Relaxed structures from a DFT study of Pb on Al's site at the intrinsic stacking fault on (111) in Al (Fm-3m)

They can include metastable forms, forms that only their symmetry keeps from distorting, and reference structures, such as a clean host or a free molecule. Many lattices were held, and may come from another functional. Learned potentials proposed many of the starting structures, and made any amorphous part.

A periodic cell with the fault and a point defect at one site (131 Al and 1 Pb atoms), relaxed in r2SCAN:
132
Lattice="8.4618 -4.8854 0 0 9.7708 0 0 0 25.3872" pbc="T T T"
Al 5.64 -3.257 2.264
Al 8.461 -3.256 2.262
Al 4.231 -0.814 2.262
Al 7.05 -0.813 2.264
Al 2.821 1.629 2.262
Al 5.643 1.629 2.264
Al 1.41 4.071 2.262
Al 4.232 4.072 2.264
Al 7.052 4.071 2.262
Al 0 6.512 2.264
Al 2.821 6.512 2.264
Al 1.41 8.956 2.262
Al 7.048 -4.07 4.554
Al 5.633 -1.624 4.555
Al 8.459 -1.627 4.554
Al 1.41 0.814 4.554
Al 4.234 0.816 4.554
Al 7.051 0.814 4.565
Al 2.824 3.259 4.554
Al 5.649 3.261 4.555
Al 1.41 5.691 4.555
Al 4.231 5.7 4.565
Al 0 8.139 4.554
Al 2.821 8.139 4.554
Al 7.029 -2.43 6.839
Al 2.824 -0.002 6.843
Al 1.41 2.446 6.843
Al 4.253 2.456 6.839
Al 8.459 4.884 6.843
Al 1.41 7.303 6.839
Al 5.634 0.006 6.87
Al 8.46 -0.009 6.87
Al 7.06 2.446 6.87
Al 2.822 4.876 6.87
Al 5.648 4.891 6.87
Al 4.222 7.332 6.87
Al 8.404 -3.223 9.073
Al 2.879 1.662 9.073
Al 1.41 8.889 9.073
Al 5.622 -3.241 9.166
Al 4.212 -0.803 9.184
Al 7.028 -0.805 9.166
Al 5.661 1.645 9.166
Al 1.41 4.05 9.184
Al 4.255 4.08 9.166
Al 7.07 4.082 9.184
Al 0.004 6.489 9.166
Al 2.816 6.489 9.166
Al 5.63 -1.622 11.508
Al 8.396 -1.547 11.507
Pb 1.41 0.814 11.485
Al 4.335 0.831 11.507
Al 7.051 0.814 11.505
Al 8.424 3.159 11.507
Al 2.887 3.339 11.507
Al 5.653 3.264 11.508
Al 1.41 5.686 11.508
Al 4.231 5.7 11.505
Al 6.948 5.716 11.507
Al 2.858 8.044 11.507
Al 4.21 -0.802 13.843
Al 1.41 4.047 13.843
Al 7.072 4.083 13.843
Al 5.623 -3.243 13.86
Al 8.414 -3.229 13.942
Al 7.03 -0.805 13.86
Al 5.66 1.643 13.86
Al 2.869 1.656 13.942
Al 4.252 4.08 13.86
Al 0.003 6.491 13.86
Al 2.818 6.491 13.86
Al 1.41 8.901 13.942
Al 5.639 -1.627 16.171
Al 8.46 -1.615 16.192
Al 1.41 0.814 16.187
Al 4.244 0.809 16.192
Al 7.051 0.814 16.176
Al 8.451 3.248 16.192
Al 2.823 3.271 16.192
Al 5.644 3.258 16.171
Al 1.41 5.697 16.171
Al 4.231 5.7 16.176
Al 7.038 5.694 16.192
Al 2.832 8.134 16.192
Al 4.234 -2.444 18.475
Al 7.049 -2.441 18.472
Al 0 0 18.476
Al 2.821 0 18.476
Al 5.644 -0.002 18.475
Al 1.41 2.443 18.476
Al 4.233 2.444 18.472
Al 7.048 2.441 18.475
Al 0 4.889 18.475
Al 2.82 4.889 18.475
Al 5.638 4.884 18.475
Al 1.41 7.325 18.472
Al 5.641 -3.258 20.772
Al 1.41 -0.815 20.772
Al 4.232 -0.815 20.771
Al 7.052 -0.814 20.772
Al 0 1.629 20.772
Al 2.821 1.629 20.772
Al 5.641 1.628 20.772
Al 1.41 4.072 20.771
Al 4.23 4.072 20.772
Al 7.05 4.071 20.771
Al -0.001 6.514 20.772
Al 2.821 6.514 20.772
Al 7.051 -4.071 23.064
Al 2.821 -1.629 23.064
Al 5.641 -1.628 23.065
Al 1.41 0.814 23.061
Al 4.231 0.814 23.064
Al 7.051 0.814 23.064
Al 0 3.257 23.064
Al 2.821 3.257 23.064
Al 5.642 3.257 23.065
Al 1.41 5.699 23.065
Al 4.231 5.7 23.064
Al 0 8.142 23.064
Al 4.231 -2.443 25.357
Al 7.051 -2.442 25.357
Al -0.001 0 25.355
Al 2.821 0 25.355
Al 5.641 0 25.357
Al 1.41 2.443 25.355
Al 4.232 2.443 25.357
Al 7.052 2.443 25.357
Al 0 4.885 25.357
Al 2.821 4.885 25.357
Al 5.641 4.886 25.357
Al 1.41 7.327 25.357

A periodic cell with the fault and a point defect at one site (131 Al and 1 Pb atoms), relaxed in r2SCAN:
132
Lattice="8.4618 -4.8854 0 0 9.7708 0 0 0 25.3872" pbc="T T T"
Al 5.641 -3.257 2.261
Al 8.459 -3.256 2.253
Al 4.231 -0.817 2.253
Al 7.044 -0.81 2.253
Al 2.821 1.628 2.254
Al 5.644 1.63 2.253
Al 1.408 4.073 2.253
Al 4.233 4.073 2.253
Al 7.059 4.075 2.253
Al 0 6.514 2.261
Al 2.821 6.505 2.253
Al 1.41 8.953 2.253
Al 8.442 -1.617 4.535
Al 1.408 0.813 4.538
Al 4.234 0.813 4.538
Al 2.821 3.26 4.538
Al 5.661 3.268 4.535
Al 2.821 8.12 4.535
Al 7.058 -4.067 4.564
Al 5.634 -1.625 4.564
Al 7.045 0.819 4.564
Al 1.41 5.692 4.564
Al 4.232 5.692 4.564
Al 0.007 8.145 4.564
Al 2.821 -0.066 6.776
Al 1.353 2.476 6.776
Al 4.288 2.476 6.776
Al 7.034 -2.429 6.87
Al 0.015 0.009 6.884
Al 5.626 0.009 6.884
Al 8.441 0.008 6.87
Al 7.069 2.456 6.87
Al 2.821 4.868 6.884
Al 5.661 4.894 6.87
Al 1.413 7.306 6.87
Al 4.228 7.306 6.87
Al 5.641 -3.257 9.189
Al 8.358 -3.256 9.194
Al 4.282 -0.904 9.194
Al 7.051 -0.814 9.193
Pb 2.821 1.628 9.179
Al 5.745 1.629 9.194
Al 7.052 4.071 9.193
Al 1.358 4.161 9.194
Al 4.283 4.161 9.194
Al 0 6.514 9.189
Al 2.821 6.514 9.193
Al 1.359 8.866 9.194
Al 2.821 -1.609 11.518
Al 5.661 -1.638 11.529
Al 7.069 0.802 11.529
Al 0.017 3.247 11.518
Al 5.624 3.247 11.518
Al 8.442 3.248 11.529
Al 1.412 5.721 11.529
Al 4.229 5.721 11.529
Al 7.034 5.687 11.529
Al 1.361 0.786 11.622
Al 4.28 0.786 11.622
Al 2.821 3.314 11.622
Al 5.641 -3.257 13.857
Al 8.449 -3.252 13.876
Al 4.233 -0.828 13.876
Al 7.055 -0.816 13.854
Al 2.821 1.628 13.872
Al 5.654 1.634 13.876
Al 1.399 4.08 13.876
Al 4.242 4.08 13.876
Al 7.048 4.069 13.854
Al 0 6.514 13.857
Al 2.821 6.518 13.854
Al 1.408 8.943 13.876
Al 5.644 -1.63 16.168
Al 8.459 -1.627 16.174
Al 1.41 0.814 16.174
Al 4.232 0.814 16.174
Al 7.054 0.812 16.168
Al 2.821 3.258 16.174
Al 5.644 3.259 16.174
Al 8.459 3.256 16.168
Al 1.411 5.703 16.168
Al 4.231 5.703 16.168
Al 7.049 5.698 16.168
Al 2.821 8.139 16.174
Al 4.232 -2.443 18.462
Al 7.05 -2.444 18.462
Al 2.821 -0.001 18.462
Al 5.642 -0.001 18.46
Al 1.41 2.443 18.462
Al 4.231 2.443 18.462
Al 7.053 2.442 18.462
Al 0 4.887 18.462
Al 2.821 4.887 18.46
Al 5.641 4.887 18.462
Al 8.461 4.885 18.46
Al 1.409 7.328 18.462
Al 5.641 -3.257 20.761
Al 1.41 -0.814 20.758
Al 4.232 -0.814 20.758
Al 7.051 -0.814 20.76
Al 0 1.628 20.758
Al 2.821 1.628 20.757
Al 5.642 1.628 20.758
Al 1.411 4.072 20.758
Al 4.231 4.072 20.758
Al 7.052 4.071 20.76
Al 0 6.514 20.761
Al 2.821 6.514 20.76
Al 1.41 0.814 23.05
Al 4.232 0.814 23.05
Al 2.821 3.258 23.05
Al 7.051 -4.071 23.053
Al 5.641 -1.629 23.053
Al 8.461 -1.628 23.051
Al 7.052 0.814 23.053
Al 5.642 3.257 23.051
Al 1.41 5.7 23.053
Al 4.231 5.7 23.053
Al 0 8.142 23.053
Al 2.821 8.141 23.051
Al 4.231 -2.444 25.347
Al 7.05 -2.443 25.347
Al 0 0 25.345
Al 2.821 -0.001 25.346
Al 5.641 0 25.345
Al 1.409 2.443 25.346
Al 4.232 2.443 25.346
Al 7.053 2.443 25.347
Al -0.001 4.886 25.347
Al 2.821 4.885 25.345
Al 5.642 4.886 25.347
Al 1.41 7.327 25.347

A periodic cell with the fault and a point defect at one site (131 Al and 1 Pb atoms), relaxed in r2SCAN:
132
Lattice="8.4618 -4.8854 0 0 9.7708 0 0 0 25.3872" pbc="T T T"
Al 5.622 -3.246 2.233
Al 1.413 -0.816 2.236
Al 0 1.631 2.236
Al 2.84 1.639 2.233
Al 7.049 4.07 2.236
Al 0 6.492 2.233
Al 4.225 -0.81 2.26
Al 7.051 -0.822 2.26
Al 5.648 1.632 2.26
Al 1.411 4.063 2.26
Al 4.237 4.076 2.26
Al 2.814 6.517 2.26
Al 6.997 -4.04 4.472
Al 1.465 0.846 4.472
Al 0 8.079 4.472
Al 2.807 -1.621 4.577
Al 5.622 -1.621 4.563
Al 4.247 0.827 4.563
Al 7.054 0.794 4.563
Al 0 3.241 4.577
Al 2.84 3.265 4.563
Al 5.655 3.265 4.577
Al 1.408 5.679 4.563
Al 4.215 5.712 4.563
Al 4.232 -2.443 6.893
Al 7.001 -2.354 6.894
Pb 0 0 6.898
Al 2.923 -0.001 6.894
Al 5.641 0 6.893
Al 4.23 2.442 6.893
Al 6.999 2.355 6.894
Al 1.461 2.532 6.894
Al 0 4.886 6.893
Al 2.821 4.885 6.893
Al 5.539 4.884 6.894
Al 1.462 7.24 6.894
Al 5.658 -3.266 9.201
Al 4.25 -0.828 9.215
Al 7.054 -0.79 9.215
Al 2.804 1.619 9.201
Al 5.619 1.619 9.215
Al 1.408 4.095 9.215
Al 4.212 4.057 9.215
Al 0 6.533 9.201
Al 2.843 6.504 9.215
Al 1.469 -0.848 9.311
Al 0 1.696 9.311
Al 6.993 4.038 9.311
Al 5.648 -1.631 11.524
Al 4.225 0.809 11.524
Al 7.05 0.822 11.524
Al 2.814 3.254 11.524
Al 1.412 5.707 11.524
Al 4.237 5.695 11.524
Al 7.048 -4.069 11.556
Al 2.841 -1.64 11.554
Al 1.413 0.816 11.556
Al 5.621 3.245 11.554
Al 0 3.281 11.554
Al 0 8.139 11.556
Al 5.637 -3.255 13.854
Al 1.413 -0.816 13.864
Al 4.235 -0.813 13.853
Al 7.048 -0.811 13.853
Al 0 1.632 13.864
Al 2.825 1.631 13.854
Al 5.64 1.624 13.853
Al 1.414 4.074 13.853
Al 4.227 4.073 13.853
Al 7.049 4.069 13.864
Al 0 6.509 13.854
Al 2.821 6.51 13.853
Al 7.05 -4.07 16.162
Al 2.822 -1.629 16.158
Al 5.641 -1.628 16.159
Al 1.412 0.815 16.162
Al 4.232 0.814 16.159
Al 7.051 0.814 16.159
Al 0 3.259 16.158
Al 2.82 3.258 16.159
Al 5.64 3.256 16.158
Al 1.411 5.699 16.159
Al 4.23 5.699 16.159
Al 0 8.14 16.162
Al 7.052 -2.442 18.449
Al 0 0 18.448
Al 2.821 -0.001 18.449
Al 1.41 2.443 18.449
Al 7.051 2.443 18.449
Al 5.641 4.885 18.449
Al 1.411 7.328 18.449
Al 4.231 -2.443 18.451
Al 5.641 0 18.451
Al 4.231 2.443 18.451
Al 0 4.885 18.451
Al 2.821 4.885 18.451
Al 5.641 -3.257 20.747
Al 1.411 -0.814 20.746
Al 4.231 -0.814 20.749
Al 7.051 -0.814 20.749
Al 0 1.629 20.746
Al 2.821 1.629 20.747
Al 5.641 1.628 20.749
Al 1.41 4.071 20.749
Al 4.231 4.071 20.749
Al 7.051 4.071 20.746
Al 0 6.513 20.747
Al 2.821 6.514 20.749
Al 7.05 -4.07 23.041
Al 2.821 -1.629 23.04
Al 5.641 -1.627 23.042
Al 1.412 0.815 23.041
Al 4.232 0.814 23.042
Al 7.051 0.813 23.042
Al 0 3.257 23.04
Al 2.821 3.258 23.042
Al 5.641 3.257 23.04
Al 1.411 5.699 23.042
Al 4.23 5.7 23.042
Al 0 8.141 23.041
Al 4.224 -2.439 25.335
Al 7.049 -2.441 25.337
Al 0 0 25.337
Al 2.824 0.001 25.337
Al 5.641 0 25.344
Al 1.413 2.445 25.337
Al 4.238 2.447 25.335
Al 7.051 2.44 25.337
Al 0 4.877 25.335
Al 2.821 4.885 25.344
Al 5.638 4.886 25.337
Al 1.411 7.325 25.337

A periodic cell with the fault and a point defect at one site (131 Al and 1 Pb atoms), relaxed in r2SCAN:
132
Lattice="8.4618 -4.8854 0 0 9.7708 0 0 0 25.3872" pbc="T T T"
Al 5.641 -3.257 2.28
Al 8.358 -3.257 2.28
Al 4.283 -0.904 2.28
Al 7.051 -0.814 2.28
Pb 2.821 1.628 2.283
Al 5.745 1.628 2.28
Al 7.052 4.071 2.28
Al 1.359 4.161 2.28
Al 4.283 4.161 2.28
Al 0 6.514 2.28
Al 2.821 6.514 2.28
Al 1.359 8.867 2.28
Al 2.821 -1.612 4.593
Al 5.661 -1.637 4.607
Al 7.069 0.801 4.607
Al 0.014 3.249 4.593
Al 5.627 3.249 4.593
Al 8.442 3.248 4.607
Al 1.413 5.721 4.607
Al 4.228 5.721 4.607
Al 7.034 5.687 4.607
Al 1.354 0.782 4.7
Al 4.287 0.782 4.7
Al 2.821 3.321 4.7
Al 4.231 -2.436 6.914
Al 7.057 -2.447 6.914
Al 2.821 -0.004 6.94
Al 5.66 -0.011 6.941
Al 1.407 2.444 6.94
Al 4.234 2.444 6.94
Al 7.046 2.439 6.914
Al 0.006 4.883 6.914
Al 2.821 4.907 6.941
Al 5.635 4.883 6.914
Al 8.443 4.875 6.941
Al 1.41 7.335 6.914
Al 5.641 -3.257 9.212
Al 8.458 -3.258 9.22
Al 4.233 -0.817 9.22
Al 7.058 -0.818 9.221
Al 2.821 1.628 9.22
Al 5.645 1.628 9.22
Al 1.409 4.075 9.22
Al 4.232 4.075 9.22
Al 7.045 4.067 9.221
Al 0 6.514 9.212
Al 2.821 6.522 9.221
Al 1.408 8.954 9.22
Al 2.821 -1.629 11.524
Al 5.642 -1.63 11.523
Al 1.409 0.814 11.522
Al 4.232 0.814 11.522
Al 7.053 0.814 11.523
Al 0 3.257 11.524
Al 2.821 3.258 11.522
Al 5.641 3.257 11.524
Al 8.461 3.256 11.523
Al 1.41 5.701 11.523
Al 4.231 5.701 11.523
Al 7.05 5.699 11.523
Al 5.641 -3.257 13.838
Al 1.41 -0.814 13.837
Al 4.231 -0.814 13.837
Al 7.051 -0.814 13.838
Al 0 1.628 13.837
Al 2.821 1.628 13.834
Al 5.641 1.628 13.837
Al 1.411 4.071 13.837
Al 4.231 4.071 13.837
Al 7.052 4.071 13.838
Al 0 6.514 13.838
Al 2.821 6.514 13.838
Al 7.051 -4.071 16.14
Al 2.821 -1.629 16.139
Al 5.642 -1.629 16.14
Al 1.41 0.814 16.137
Al 4.231 0.814 16.137
Al 7.052 0.814 16.14
Al 0 3.257 16.139
Al 2.821 3.257 16.137
Al 5.641 3.257 16.139
Al 1.41 5.7 16.14
Al 4.231 5.7 16.14
Al 0 8.142 16.14
Al 4.232 -2.444 18.43
Al 7.05 -2.443 18.43
Al 0 0 18.428
Al 2.821 -0.001 18.429
Al 5.641 0 18.428
Al 1.409 2.443 18.429
Al 4.232 2.443 18.429
Al 7.053 2.443 18.43
Al -0.001 4.887 18.43
Al 2.821 4.886 18.428
Al 5.642 4.887 18.43
Al 1.41 7.327 18.43
Al 5.641 -3.257 20.735
Al 8.459 -3.256 20.727
Al 4.232 -0.817 20.727
Al 7.045 -0.81 20.726
Al 2.821 1.628 20.727
Al 5.644 1.629 20.727
Al 1.408 4.073 20.727
Al 4.233 4.073 20.727
Al 7.058 4.075 20.726
Al 0 6.514 20.735
Al 2.821 6.506 20.726
Al 1.409 8.954 20.727
Al 7.058 -4.067 23.036
Al 5.635 -1.625 23.036
Al 8.443 -1.618 23.01
Al 1.408 0.813 23.011
Al 4.233 0.813 23.011
Al 7.045 0.818 23.036
Al 2.821 3.26 23.011
Al 5.66 3.268 23.01
Al 1.41 5.692 23.036
Al 4.231 5.692 23.036
Al 0.007 8.146 23.036
Al 2.821 8.121 23.01
Al 2.821 -0.063 25.248
Al 1.356 2.474 25.248
Al 4.286 2.474 25.248
Al 7.034 -2.43 25.339
Al 8.442 0.008 25.339
Al 7.069 2.456 25.339
Al 5.661 4.894 25.339
Al 1.413 7.307 25.339
Al 4.228 7.307 25.339
Al 0.014 0.008 25.353
Al 5.627 0.008 25.353
Al 2.821 4.869 25.353

A periodic cell with the fault and a point defect at one site (131 Al and 1 Pb atoms), relaxed in r2SCAN:
132
Lattice="8.4618 -4.8854 0 0 9.7708 0 0 0 25.3872" pbc="T T T"
Al 5.655 -3.265 2.29
Al 4.248 -0.827 2.304
Al 7.054 -0.793 2.304
Al 2.806 1.62 2.29
Al 5.622 1.62 2.304
Al 1.408 4.092 2.304
Al 4.214 4.058 2.304
Al 0 6.53 2.29
Al 2.84 6.506 2.304
Al 1.464 -0.846 2.395
Al 0 1.691 2.395
Al 6.997 4.04 2.395
Al 7.049 -4.07 4.631
Al 2.839 -1.639 4.632
Al 5.648 -1.632 4.606
Al 1.413 0.816 4.631
Al 4.225 0.81 4.606
Al 7.051 0.822 4.606
Al 5.622 3.246 4.632
Al 0 3.279 4.632
Al 2.814 3.254 4.606
Al 1.411 5.707 4.606
Al 4.237 5.695 4.606
Al 0 8.139 4.631
Al 4.238 -2.447 6.921
Al 7.051 -2.44 6.92
Al 0 0 6.921
Al 2.824 -0.001 6.92
Al 5.641 0 6.911
Al 1.411 2.446 6.92
Al 4.224 2.439 6.921
Al 7.049 2.44 6.92
Al 0 4.893 6.921
Al 2.821 4.885 6.911
Al 5.638 4.885 6.92
Al 1.412 7.326 6.92
Al 5.641 -3.257 9.21
Al 1.412 -0.815 9.21
Al 4.232 -0.815 9.208
Al 7.051 -0.813 9.208
Al 0 1.63 9.21
Al 2.821 1.628 9.21
Al 5.64 1.627 9.208
Al 1.411 4.073 9.208
Al 4.23 4.071 9.208
Al 7.05 4.07 9.21
Al 0 6.514 9.21
Al 2.822 6.513 9.208
Al 7.051 -4.071 11.514
Al 2.821 -1.629 11.512
Al 5.641 -1.629 11.512
Al 1.41 0.814 11.514
Al 4.231 0.815 11.512
Al 7.052 0.814 11.512
Al 0 3.257 11.512
Al 2.821 3.257 11.512
Al 5.641 3.257 11.512
Al 1.41 5.699 11.512
Al 4.231 5.7 11.512
Al 0 8.142 11.514
Al 5.641 -3.257 13.826
Al 1.41 -0.814 13.824
Al 4.231 -0.815 13.826
Al 7.052 -0.814 13.826
Al 0 1.629 13.824
Al 2.821 1.629 13.826
Al 5.641 1.629 13.826
Al 1.41 4.072 13.826
Al 4.231 4.071 13.826
Al 7.051 4.071 13.824
Al 0 6.514 13.826
Al 2.821 6.514 13.826
Al 7.05 -4.07 16.128
Al 2.821 -1.628 16.128
Al 5.64 -1.627 16.129
Al 1.412 0.815 16.128
Al 4.232 0.815 16.129
Al 7.051 0.813 16.129
Al 0 3.257 16.128
Al 2.822 3.258 16.129
Al 5.641 3.257 16.128
Al 1.411 5.698 16.129
Al 4.23 5.7 16.129
Al 0 8.141 16.128
Al 4.224 -2.439 18.417
Al 7.049 -2.44 18.418
Al 0 0 18.417
Al 2.824 0.001 18.418
Al 5.641 0 18.427
Al 1.412 2.445 18.418
Al 4.238 2.447 18.417
Al 7.051 2.44 18.418
Al 0 4.877 18.417
Al 2.821 4.885 18.427
Al 5.638 4.886 18.418
Al 1.411 7.325 18.418
Al 5.622 -3.246 20.706
Al 1.413 -0.816 20.707
Al 4.225 -0.81 20.732
Al 7.051 -0.822 20.732
Al 0 1.632 20.707
Al 2.839 1.639 20.706
Al 5.648 1.632 20.732
Al 1.411 4.064 20.732
Al 4.237 4.075 20.732
Al 7.049 4.07 20.707
Al 0 6.492 20.706
Al 2.814 6.517 20.732
Al 6.997 -4.04 22.943
Al 1.464 0.846 22.943
Al 0 8.08 22.943
Al 2.806 -1.62 23.048
Al 5.622 -1.62 23.034
Al 4.248 0.827 23.034
Al 7.054 0.793 23.034
Al 0 3.24 23.048
Al 2.84 3.265 23.034
Al 5.655 3.265 23.048
Al 1.408 5.679 23.034
Al 4.214 5.712 23.034
Al 4.231 -2.443 25.363
Al 7 -2.353 25.363
Pb 0 0 25.363
Al 2.924 0 25.363
Al 5.641 0 25.363
Al 4.231 2.443 25.363
Al 7 2.353 25.363
Al 1.462 2.532 25.363
Al 0 4.885 25.363
Al 2.821 4.885 25.363
Al 5.538 4.885 25.363
Al 1.462 7.239 25.363
